Relaxed surfaces of SePd2Br2 (I-4m2)

Miller indices refer to the conventional cell with roughly a = 3.6 Å, c = 19.1 Å. A slab's termination, or an adsorbate's site, needn't be the most stable one. Unless it was free, the lattice is the bulk crystal's, which may come from another functional.

A (001) slab (2 Br, 2 Pd and 1 Se atoms), relaxed in RPBE:
5
Lattice="3.6447 0 0 0 3.6447 0 0 0 20.9166" pbc="T T F"
Br 0 0 7.097
Pd 1.822 0 8.859
Se 0 0 10.458
Pd 0 1.822 12.058
Br 0 0 13.819

A (001) slab with O added as an adsorbate (8 Br, 1 O, 8 Pd and 4 Se atoms), relaxed in RPBE with the first 12 atoms held:
21
Lattice="7.2894 0 0 0 7.2894 0 0 0 20.9166" pbc="T T F"
Br 0 0 5.847
Br 3.645 0 5.847
Br 0 3.645 5.847
Br 3.645 3.645 5.847
Pd 1.822 0 7.609
Pd 5.467 0 7.609
Pd 1.822 3.645 7.609
Pd 5.467 3.645 7.609
Se 0 0 9.208
Se 3.645 0 9.208
Se 0 3.645 9.208
Se 3.645 3.645 9.208
Pd 0.164 1.735 10.833
Pd 3.643 1.82 10.807
Pd 3.659 5.469 10.808
Pd 0.004 5.55 10.863
O 0.793 2.712 12.479
Br 3.811 3.646 12.563
Br 3.557 7.286 12.57
Br 7.181 0.035 12.679
Br 0.011 4.261 12.965

A (001) slab with O added as an adsorbate (8 Br, 1 O, 8 Pd and 4 Se atoms), relaxed in RPBE with the first 12 atoms held:
21
Lattice="7.2894 0 0 0 7.2894 0 0 0 20.9166" pbc="T T F"
Br 0 0 5.847
Br 3.645 0 5.847
Br 0 3.645 5.847
Br 3.645 3.645 5.847
Pd 1.822 0 7.609
Pd 5.467 0 7.609
Pd 1.822 3.645 7.609
Pd 5.467 3.645 7.609
Se 0 0 9.208
Se 3.645 0 9.208
Se 0 3.645 9.208
Se 3.645 3.645 9.208
Pd 0.018 1.812 10.837
Pd 3.675 1.825 10.805
Pd 0.017 5.477 10.837
Pd 3.672 5.465 10.805
Br 3.942 0 12.536
Br 0.477 0 12.638
Br 3.555 3.645 12.567
Br 7.183 3.645 12.596
O 6.69 7.287 13.975

A (001) slab with O added as an adsorbate (8 Br, 1 O, 8 Pd and 4 Se atoms, net moment 0.2 μB), relaxed in RPBE with the first 12 atoms held:
21
Lattice="7.2894 0 0 0 7.2894 0 0 0 20.9166" pbc="T T F"
Br 0 0 5.847
Br 3.645 0 5.847
Br 0 3.645 5.847
Br 3.645 3.645 5.847
Pd 1.822 0 7.609
Pd 5.467 0 7.609
Pd 1.822 3.645 7.609
Pd 5.467 3.645 7.609
Se 0 0 9.208
Se 3.645 0 9.208
Se 0 3.645 9.208
Se 3.645 3.645 9.208
O 1.816 1.627 10.342
Pd 3.655 5.47 10.828
Pd 7.264 5.47 10.828
Pd 3.779 1.834 10.862
Pd 7.143 1.835 10.862
Br 3.652 3.682 12.624
Br 7.231 3.683 12.626
Br 3.662 7.252 12.622
Br 7.224 7.254 12.621

A (001) slab (8 Br, 8 Pd and 4 Se atoms), relaxed in RPBE with the first 12 atoms held:
20
Lattice="7.2894 0 0 0 7.2894 0 0 0 20.9166" pbc="T T F"
Br 0 0 5.847
Br 3.645 0 5.847
Br 0 3.645 5.847
Br 3.645 3.645 5.847
Pd 1.822 0 7.609
Pd 5.467 0 7.609
Pd 1.822 3.645 7.609
Pd 5.467 3.645 7.609
Se 0 0 9.208
Se 3.645 0 9.208
Se 0 3.645 9.208
Se 3.645 3.645 9.208
Pd 3.639 1.823 10.808
Pd 7.288 1.822 10.807
Pd 3.64 5.467 10.808
Pd 7.288 5.466 10.808
Br 3.638 0 12.569
Br 7.282 -0.001 12.568
Br 3.643 3.645 12.568
Br 7.288 3.644 12.568

A (001) slab with O2H added as an adsorbate (8 Br, 1 H, 2 O, 8 Pd and 4 Se atoms, net moment 1 μB), relaxed in RPBE with the first 12 atoms held:
23
Lattice="7.2894 0 0 0 7.2894 0 0 0 20.9166" pbc="T T F"
Br 0 0 5.847
Br 3.645 0 5.847
Br 0 3.645 5.847
Br 3.645 3.645 5.847
Pd 1.822 0 7.609
Pd 5.467 0 7.609
Pd 1.822 3.645 7.609
Pd 5.467 3.645 7.609
Se 0 0 9.208
Se 3.645 0 9.208
Se 0 3.645 9.208
Se 3.645 3.645 9.208
Pd 0.006 1.824 10.81
Pd 3.659 1.823 10.806
Pd 0.01 5.465 10.811
Pd 3.66 5.467 10.807
Br 3.695 0.005 12.563
Br 0.025 3.644 12.57
Br 3.67 3.642 12.563
Br 0.075 7.288 12.583
H 6.098 6.745 15.092
O 4.656 5.782 15.777
O 5.862 6.34 15.966
